Relaxed structures from a DFT study of Mg on Hf's site next to interstitial H in HfO2 (P21/c)

They can include metastable forms, forms that only their symmetry keeps from distorting, and reference structures, such as a clean host or a free molecule. Many lattices were held, and may come from another functional. Learned potentials proposed many of the starting structures, and made any amorphous part.

A supercell with the defect (1 H, 31 Hf, 1 Mg and 64 O atoms, charge -1), relaxed in r2SCAN:
97
Lattice="1.7293 0 -10.4475 9.3624 0 5.2101 -5.1136 -10.3633 0.0068" pbc="T T T"
O -1.335 -8.644 -9.628
Mg 0.515 -2.516 -9.523
Hf -2.535 -10.199 -8.928
O -0.756 -6.017 -8.672
O 4.349 -0.863 -8.656
O 1.051 -9.029 -7.949
O 1.088 -3.857 -7.931
O 1.544 -6.529 -7.732
O 1.57 -1.263 -7.664
O -1.747 -9.484 -7.027
O 3.386 -4.304 -7.029
Hf -0.005 -5.36 -6.774
Hf 5.092 -5.388 -6.754
Hf 5.077 -0.215 -6.767
Hf 2.168 -2.797 -6.355
Hf 2.194 -7.986 -6.324
Hf 7.348 -2.786 -6.288
O -1.198 -6.896 -6.048
O 3.911 -6.901 -6.033
O 3.914 -1.727 -6.049
O 0.606 -9.081 -5.34
O 5.715 -9.108 -5.338
O 0.608 -3.911 -5.333
O 5.717 -3.922 -5.337
O 1.115 -6.419 -5.123
O 6.229 -6.431 -5.119
O 1.098 -1.255 -5.102
O 6.209 -1.221 -5.119
O 2.937 -8.66 -4.424
O -2.188 -8.622 -4.408
O 2.922 -3.446 -4.426
O 7.978 -3.356 -4.353
Hf -0.472 -7.522 -4.155
Hf 4.646 -2.377 -4.159
Hf 4.665 -7.552 -4.144
Hf -0.459 -2.373 -4.129
Hf -3.363 -10.143 -3.691
Hf 1.689 -10.086 -3.712
Hf 1.758 -4.949 -3.702
Hf 6.883 -4.925 -3.715
H 8.066 -1.865 -3.501
O 3.476 -6.051 -3.43
O -1.63 -6.026 -3.427
O 8.504 -0.976 -3.444
O 3.486 -0.853 -3.436
O 0.165 -9.012 -2.727
O 5.267 -9.041 -2.74
O 0.182 -3.847 -2.726
O 5.289 -3.842 -2.722
O 0.683 -6.518 -2.507
O 5.786 -6.525 -2.511
O 0.686 -1.341 -2.517
O 5.794 -1.333 -2.51
O -2.62 -9.513 -1.791
O 2.506 -9.495 -1.839
O 2.502 -4.318 -1.81
O 7.595 -4.328 -1.791
Hf -0.878 -5.408 -1.511
Hf 4.22 -5.4 -1.535
Hf 4.215 -0.231 -1.525
Hf 9.361 -0.238 -1.523
Hf 1.327 -7.994 -1.085
Hf 6.444 -7.99 -1.107
Hf 1.309 -2.801 -1.071
Hf 6.423 -2.813 -1.081
O -2.058 -6.935 -0.821
O 3.049 -6.91 -0.815
O 3.071 -1.746 -0.821
O 8.156 -1.733 -0.83
O -0.242 -9.124 -0.112
O 4.872 -9.117 -0.123
O -0.193 -3.984 -0.134
O 4.866 -3.935 -0.11
O 0.246 -6.47 0.114
O 5.358 -6.438 0.108
O 0.305 -1.254 0.076
O 5.367 -1.263 0.109
O 2.074 -8.644 0.796
O 2.086 -3.46 0.813
O 7.164 -3.442 0.823
Hf -1.338 -7.566 1.085
Hf 3.791 -7.55 1.087
Hf 3.794 -2.378 1.093
Hf 0.899 -10.15 1.53
Hf 5.998 -4.965 1.532
Hf 0.876 -4.949 1.525
O 2.616 -6.053 1.802
O 7.747 -0.843 1.769
O 4.445 -9.02 2.493
O 4.446 -3.844 2.501
O 4.933 -6.517 2.718
O 4.927 -1.329 2.719
O 1.639 -9.489 3.414
O 6.737 -4.349 3.454
Hf 8.474 -0.253 3.709
Hf 5.566 -8 4.138
O 7.311 -1.736 4.339

A supercell with the defect (1 H, 31 Hf, 1 Mg and 64 O atoms, charge -1), relaxed in HSE06:
97
Lattice="1.7293 0 -10.4475 9.3624 0 5.2101 -5.1136 -10.3633 0.0068" pbc="T T T"
O -1.325 -8.661 -9.645
Mg 0.517 -2.523 -9.53
Hf -2.532 -10.201 -8.928
O -0.766 -6.032 -8.655
O 4.338 -0.879 -8.639
O 1.061 -9.031 -7.957
O 1.101 -3.864 -7.934
O 1.533 -6.529 -7.724
O 1.563 -1.258 -7.654
O -1.738 -9.468 -7.044
O 3.399 -4.287 -7.048
Hf -0.008 -5.361 -6.774
Hf 5.089 -5.388 -6.752
Hf 5.072 -0.216 -6.768
Hf 2.173 -2.799 -6.356
Hf 2.199 -7.986 -6.324
Hf 7.353 -2.786 -6.287
O -1.208 -6.882 -6.031
O 3.901 -6.885 -6.016
O 3.904 -1.711 -6.032
O 0.617 -9.078 -5.348
O 5.724 -9.106 -5.346
O 0.619 -3.908 -5.342
O 5.726 -3.92 -5.344
O 1.103 -6.418 -5.116
O 6.218 -6.433 -5.11
O 1.086 -1.254 -5.096
O 6.197 -1.221 -5.11
O 2.945 -8.671 -4.441
O -2.178 -8.637 -4.425
O 2.932 -3.462 -4.444
O 7.982 -3.37 -4.367
Hf -0.476 -7.521 -4.157
Hf 4.642 -2.376 -4.159
Hf 4.66 -7.551 -4.143
Hf -0.463 -2.372 -4.13
Hf -3.358 -10.142 -3.691
Hf 1.691 -10.082 -3.713
Hf 1.763 -4.948 -3.702
Hf 6.886 -4.923 -3.714
H 8.061 -1.87 -3.495
O 3.466 -6.066 -3.413
O -1.64 -6.042 -3.411
O 8.489 -0.985 -3.429
O 3.475 -0.869 -3.419
O 0.175 -9.013 -2.735
O 5.277 -9.043 -2.748
O 0.193 -3.848 -2.735
O 5.299 -3.843 -2.729
O 0.673 -6.517 -2.499
O 5.773 -6.525 -2.501
O 0.675 -1.339 -2.512
O 5.783 -1.331 -2.501
O 2.515 -9.479 -1.856
O -2.61 -9.498 -1.807
O 2.513 -4.302 -1.828
O 7.604 -4.313 -1.806
Hf -0.881 -5.41 -1.512
Hf 4.215 -5.401 -1.534
Hf 4.211 -0.232 -1.525
Hf 9.359 -0.237 -1.521
Hf 1.331 -7.995 -1.085
Hf 6.448 -7.992 -1.107
Hf 1.315 -2.8 -1.072
Hf 6.427 -2.813 -1.079
O -2.068 -6.919 -0.803
O 3.037 -6.893 -0.797
O 3.063 -1.732 -0.804
O 8.147 -1.718 -0.815
O -0.231 -9.125 -0.12
O 4.883 -9.116 -0.132
O -0.179 -3.988 -0.143
O 4.877 -3.934 -0.117
O 0.236 -6.474 0.122
O 5.347 -6.439 0.118
O 0.301 -1.255 0.078
O 5.357 -1.266 0.117
O 2.084 -8.66 0.778
O 2.095 -3.475 0.796
O 7.173 -3.456 0.808
Hf -1.343 -7.565 1.086
Hf 3.787 -7.549 1.088
Hf 3.79 -2.378 1.094
Hf 0.903 -10.149 1.529
Hf 0.882 -4.95 1.525
Hf 6.001 -4.964 1.533
O 2.607 -6.07 1.82
O 7.737 -0.857 1.783
O 4.458 -9.019 2.484
O 4.457 -3.846 2.493
O 4.923 -6.514 2.727
O 4.916 -1.327 2.726
O 1.648 -9.472 3.396
O 6.748 -4.333 3.439
Hf 8.47 -0.254 3.708
Hf 5.57 -8.002 4.138
O 7.3 -1.719 4.351

A supercell with the defect (1 H, 31 Hf, 1 Mg and 64 O atoms, charge -1), relaxed in PBEsol:
97
Lattice="1.7293 0 -10.4475 9.3624 0 5.2101 -5.1136 -10.3633 0.0068" pbc="T T T"
O -1.333 -8.642 -9.627
Mg 0.533 -2.503 -9.509
Hf -2.535 -10.192 -8.929
O -0.754 -6.008 -8.675
O 4.348 -0.86 -8.655
O 1.052 -9.028 -7.946
O 1.092 -3.862 -7.925
O 1.543 -6.532 -7.734
O 1.566 -1.271 -7.676
O -1.747 -9.487 -7.027
O 3.392 -4.304 -7.029
Hf -0.001 -5.366 -6.771
Hf 5.097 -5.393 -6.751
Hf 5.079 -0.218 -6.766
Hf 2.168 -2.803 -6.353
Hf 2.192 -7.992 -6.322
Hf 7.344 -2.786 -6.291
O -1.2 -6.899 -6.049
O 3.91 -6.901 -6.031
O 3.913 -1.728 -6.049
O 0.605 -9.08 -5.339
O 5.716 -9.107 -5.337
O 0.61 -3.912 -5.33
O 5.723 -3.923 -5.335
O 1.114 -6.417 -5.125
O 6.23 -6.429 -5.119
O 1.098 -1.255 -5.109
O 6.206 -1.218 -5.122
O 2.938 -8.657 -4.424
O -2.188 -8.62 -4.409
O 2.925 -3.446 -4.427
O 7.965 -3.323 -4.332
Hf -0.47 -7.519 -4.155
Hf 4.65 -2.371 -4.157
Hf 4.667 -7.547 -4.143
Hf -0.458 -2.368 -4.129
Hf -3.366 -10.138 -3.694
Hf 1.69 -10.085 -3.71
Hf 1.757 -4.945 -3.702
Hf 6.88 -4.919 -3.711
H 8.054 -1.902 -3.564
O 3.474 -6.051 -3.428
O -1.631 -6.024 -3.425
O 8.484 -0.982 -3.436
O 3.483 -0.852 -3.436
O 0.164 -9.01 -2.724
O 5.269 -9.04 -2.739
O 0.183 -3.847 -2.723
O 5.289 -3.841 -2.72
O 0.683 -6.519 -2.509
O 5.787 -6.524 -2.513
O 0.686 -1.342 -2.522
O 5.787 -1.334 -2.51
O -2.62 -9.514 -1.793
O 2.509 -9.494 -1.84
O 2.505 -4.319 -1.811
O 7.596 -4.331 -1.788
Hf -0.875 -5.413 -1.51
Hf 4.223 -5.405 -1.534
Hf 4.216 -0.234 -1.525
Hf 9.359 -0.249 -1.53
Hf 1.324 -7.999 -1.087
Hf 6.44 -7.997 -1.108
Hf 1.308 -2.806 -1.074
Hf 6.421 -2.816 -1.081
O -2.058 -6.936 -0.819
O 3.046 -6.91 -0.814
O 3.07 -1.749 -0.821
O 8.152 -1.734 -0.823
O -0.243 -9.124 -0.109
O 4.871 -9.12 -0.124
O -0.19 -3.986 -0.131
O 4.867 -3.936 -0.107
O 0.247 -6.469 0.113
O 5.358 -6.437 0.107
O 5.366 -1.261 0.108
O 0.312 -1.249 0.069
O 2.075 -8.644 0.794
O 2.087 -3.46 0.812
O 7.165 -3.441 0.825
Hf -1.335 -7.56 1.087
Hf 3.794 -7.547 1.086
Hf 3.796 -2.373 1.093
Hf 0.897 -10.144 1.529
Hf 5.996 -4.96 1.533
Hf 0.878 -4.948 1.526
O 2.617 -6.054 1.805
O 7.745 -0.842 1.772
O 4.445 -9.019 2.494
O 4.448 -3.842 2.504
O 4.934 -6.519 2.717
O 4.927 -1.33 2.718
O 1.641 -9.488 3.413
O 6.737 -4.349 3.461
Hf 8.478 -0.256 3.707
Hf 5.565 -8.004 4.137
O 7.308 -1.734 4.343

A supercell with the defect (1 H, 31 Hf, 1 Mg and 64 O atoms, charge -1), relaxed in RPBE:
97
Lattice="1.7293 0 -10.4475 9.3624 0 5.2101 -5.1136 -10.3633 0.0068" pbc="T T T"
O -1.358 -8.606 -9.59
Mg 0.534 -2.499 -9.496
Hf -2.535 -10.197 -8.928
O -0.73 -5.98 -8.709
O 4.374 -0.823 -8.692
O 1.036 -9.024 -7.937
O 1.07 -3.85 -7.925
O 1.559 -6.534 -7.742
O 1.567 -1.286 -7.697
O -1.774 -9.524 -6.989
O 3.361 -4.343 -6.99
Hf 0 -5.361 -6.774
Hf 5.098 -5.388 -6.755
Hf 5.081 -0.216 -6.767
Hf 2.163 -2.799 -6.354
Hf 2.19 -7.988 -6.32
Hf 7.35 -2.784 -6.285
O -1.176 -6.932 -6.083
O 3.936 -6.937 -6.068
O 3.935 -1.764 -6.086
O 0.589 -9.084 -5.33
O 5.702 -9.113 -5.329
O 0.593 -3.917 -5.322
O 5.709 -3.925 -5.326
O 1.131 -6.416 -5.133
O 6.246 -6.425 -5.13
O 1.114 -1.252 -5.118
O 6.222 -1.216 -5.131
O -2.213 -8.585 -4.373
O 2.92 -8.631 -4.391
O 2.899 -3.41 -4.39
O 7.966 -3.313 -4.311
Hf -0.47 -7.521 -4.155
Hf 4.65 -2.377 -4.159
Hf 4.671 -7.55 -4.146
Hf -0.458 -2.373 -4.129
Hf -3.368 -10.142 -3.692
Hf 1.683 -10.086 -3.708
Hf 1.754 -4.95 -3.7
Hf 6.885 -4.921 -3.714
O -1.607 -5.986 -3.461
O 3.497 -6.018 -3.465
H 8.072 -1.858 -3.549
O 8.518 -0.956 -3.479
O 3.509 -0.815 -3.472
O 0.147 -9.006 -2.715
O 5.251 -9.04 -2.731
O 0.166 -3.843 -2.714
O 5.274 -3.837 -2.713
O 0.698 -6.522 -2.516
O 5.804 -6.528 -2.524
O 0.703 -1.346 -2.528
O 5.805 -1.337 -2.519
O -2.645 -9.549 -1.757
O 2.485 -9.528 -1.806
O 2.48 -4.354 -1.775
O 7.573 -4.365 -1.755
Hf -0.875 -5.404 -1.508
Hf 4.225 -5.401 -1.537
Hf 4.216 -0.231 -1.526
Hf 9.361 -0.244 -1.53
Hf 1.322 -7.994 -1.084
Hf 6.438 -7.991 -1.106
Hf 1.303 -2.803 -1.069
Hf 6.42 -2.813 -1.082
O -2.034 -6.972 -0.856
O 3.071 -6.946 -0.85
O 3.091 -1.783 -0.855
O 8.173 -1.765 -0.858
O -0.259 -9.128 -0.099
O 4.855 -9.122 -0.114
O -0.211 -3.981 -0.119
O 4.851 -3.94 -0.1
O 0.262 -6.463 0.106
O 5.374 -6.433 0.096
O 5.381 -1.257 0.099
O 0.318 -1.248 0.069
O 2.049 -8.608 0.832
O 2.063 -3.425 0.851
O 7.14 -3.405 0.86
Hf -1.334 -7.565 1.085
Hf 3.795 -7.551 1.085
Hf 3.798 -2.377 1.092
Hf 0.895 -10.15 1.532
Hf 5.994 -4.964 1.533
Hf 0.871 -4.949 1.527
O 7.771 -0.805 1.734
O 2.64 -6.017 1.768
O 4.428 -9.018 2.503
O 4.433 -3.838 2.513
O 4.949 -6.524 2.707
O 4.944 -1.335 2.711
O 1.616 -9.527 3.45
O 6.711 -4.388 3.494
Hf 8.48 -0.253 3.706
Hf 5.563 -7.999 4.138
O 7.342 -1.777 4.305
